Relaxed structures: F-43m LiZnP(110) on I-42d CuInS2(110)

2 cells of LiZnP(110) on 1 of CuInS2(110), with [1-1-2] along [1-11]; the film is strained by −2.4% and −3.4% in the plane and +1.2% along its normal. The learned potential PET-MAD placed the film on the substrate, for up to three pairs of terminations. DFT then relaxed up to 6 Å on each side of the interface, with the rest of the substrate held and the rest of the film rigid, and the same atoms of each slab alone.

The interface (12 Cu, 12 In, 22 Li, 22 P, 24 S and 22 Zn atoms), relaxed in r2SCAN+rVV10:
114
Lattice="6.7768 0 0 -2.3177 6.3681 0 0 0 57.6" pbc="T T F"
S 1.046 3.769 6.755
S 5.702 0.843 6.878
In 1.35 5.997 7.487
Cu -0.854 2.984 7.555
Cu 2.058 3.312 8.737
S 4.342 3.916 8.824
In 0.067 0.03 8.904
S 2.329 0.976 9.044
S 1.138 4.064 10.729
In 5.593 3.179 10.838
Cu 1.089 6.367 10.838
S 5.591 0.704 10.963
S 2.187 0.704 12.675
Cu 0 0 12.788
In 2.23 3.184 12.788
S 4.546 4.072 12.901
S 5.705 0.888 14.619
In 3.388 0 14.731
Cu -1.159 3.184 14.731
S 1.028 3.888 14.844
S 4.416 3.888 16.562
In 0 0 16.675
Cu 2.23 3.184 16.675
S 2.316 0.888 16.788
S 1.157 4.072 18.506
Cu 3.388 0 18.618
In -1.159 3.184 18.618
S 5.575 0.704 18.731
S 2.187 0.704 20.449
Cu 0 0 20.562
In 2.23 3.184 20.562
S 4.546 4.072 20.675
S 5.705 0.888 22.393
In 3.388 0 22.506
Cu -1.159 3.184 22.506
S 1.028 3.888 22.618
S 4.419 3.892 24.327
Cu 2.248 3.164 24.418
In 0.002 0.007 24.454
S 2.323 0.885 24.572
S 1.172 4.117 26.203
In -1.103 3.164 26.332
Cu 3.388 0.04 26.438
S 5.586 0.706 26.518
In 2.203 3.169 28.228
S 2.221 0.694 28.311
Cu 6.738 0.094 28.442
S 4.546 4.11 28.363
Zn 3.408 0.054 30.299
P 5.606 0.853 30.282
Li 1.101 1.519 30.318
P 1.071 4.029 30.328
Zn -1.147 3.177 30.368
Li 3.383 4.875 30.368
Zn 6.721 0.079 32.324
P 2.239 0.824 32.338
Li 4.519 1.601 32.333
Zn 2.218 3.214 32.339
P 4.477 4.025 32.342
Li -0.039 4.811 32.377
Zn 3.37 0.045 34.378
P 5.628 0.835 34.385
Li 1.129 1.603 34.373
Zn 5.601 3.225 34.381
P 1.091 4.012 34.373
Li 3.366 4.802 34.375
Zn 6.757 0.045 36.41
P 2.243 0.832 36.412
Li 4.519 1.613 36.411
Zn 2.21 3.229 36.41
P 4.473 4.016 36.412
Li -0.028 4.797 36.411
Zn 3.369 0.045 38.446
P 5.631 0.832 38.448
Li 1.131 1.613 38.447
Zn 5.598 3.229 38.446
P 1.084 4.016 38.448
Li 3.36 4.797 38.447
Zn 6.757 0.045 40.482
P 2.243 0.832 40.484
Li 4.519 1.613 40.483
Zn 2.21 3.229 40.482
P 4.473 4.016 40.484
Li -0.028 4.797 40.483
Zn 3.369 0.045 42.518
P 5.631 0.832 42.52
Li 1.131 1.613 42.519
Zn 5.598 3.229 42.518
P 1.084 4.016 42.52
Li 3.36 4.797 42.519
Zn 6.757 0.045 44.554
P 2.243 0.832 44.555
Li 4.519 1.613 44.555
Zn 2.21 3.229 44.554
P 4.473 4.016 44.555
Li -0.028 4.797 44.555
Zn 3.376 0.04 46.57
P 5.638 0.829 46.569
Li 1.138 1.609 46.583
Zn -1.171 3.224 46.57
P 1.091 4.013 46.569
Li 3.368 4.793 46.583
Li 4.493 1.633 48.549
Li -0.054 4.817 48.549
P 2.219 0.852 48.637
P 4.448 4.036 48.637
Zn 6.72 0.072 48.656
Zn 2.173 3.256 48.656
Zn -0.903 3.04 50.235
Zn 1.326 6.224 50.235
P 5.667 0.815 50.704
P 1.119 3.999 50.704
Li 1.214 1.564 50.888
Li 3.443 4.748 50.888

The strained slab of F-43m LiZnP(110) alone (22 Li, 22 P and 22 Zn atoms), relaxed in r2SCAN+rVV10:
66
Lattice="6.7768 0 0 -2.3177 6.3681 0 0 0 34.56" pbc="T T F"
Li 1.215 1.553 6.835
Li 3.444 4.737 6.836
P 5.653 0.819 7.029
P 1.105 4.002 7.029
Zn -0.912 3.042 7.519
Zn 1.317 6.226 7.519
Zn 6.717 0.073 9.08
P 2.213 0.854 9.12
Zn 2.169 3.257 9.079
P 4.443 4.038 9.12
Li 4.49 1.631 9.194
Li -0.057 4.816 9.193
Zn 3.367 0.045 11.186
P 5.63 0.833 11.179
Li 1.131 1.612 11.169
Zn 5.596 3.229 11.186
P 1.083 4.017 11.179
Li 3.36 4.795 11.169
Zn 6.751 0.048 13.207
P 2.237 0.836 13.208
Li 4.513 1.617 13.207
Zn 2.204 3.232 13.207
P 4.466 4.019 13.208
Li -0.035 4.801 13.207
Zn 3.362 0.048 15.242
P 5.625 0.836 15.244
Li 1.124 1.617 15.243
Zn 5.592 3.232 15.242
P 1.078 4.019 15.244
Li 3.354 4.801 15.243
Zn 6.751 0.048 17.278
P 2.237 0.836 17.28
Li 4.513 1.617 17.279
Zn 2.204 3.232 17.278
P 4.466 4.019 17.28
Li -0.035 4.801 17.279
Zn 3.362 0.048 19.314
P 5.625 0.836 19.316
Li 1.124 1.617 19.315
Zn 5.592 3.232 19.314
P 1.078 4.019 19.316
Li 3.354 4.801 19.315
Zn 6.751 0.048 21.35
P 2.237 0.836 21.352
Li 4.513 1.617 21.351
Zn 2.204 3.232 21.35
P 4.466 4.019 21.352
Li -0.035 4.801 21.351
Zn 3.37 0.043 23.367
P 5.632 0.832 23.366
Li 1.132 1.613 23.38
Zn 5.599 3.227 23.367
P 1.085 4.016 23.366
Li 3.362 4.797 23.38
Li 4.487 1.637 25.345
Li -0.061 4.821 25.345
P 2.212 0.856 25.433
P 4.442 4.04 25.433
Zn 6.713 0.076 25.452
Zn 2.166 3.26 25.452
Zn -0.909 3.044 27.032
Zn 1.32 6.228 27.032
P 5.66 0.819 27.501
P 1.113 4.003 27.501
Li 1.208 1.568 27.684
Li 3.437 4.752 27.684
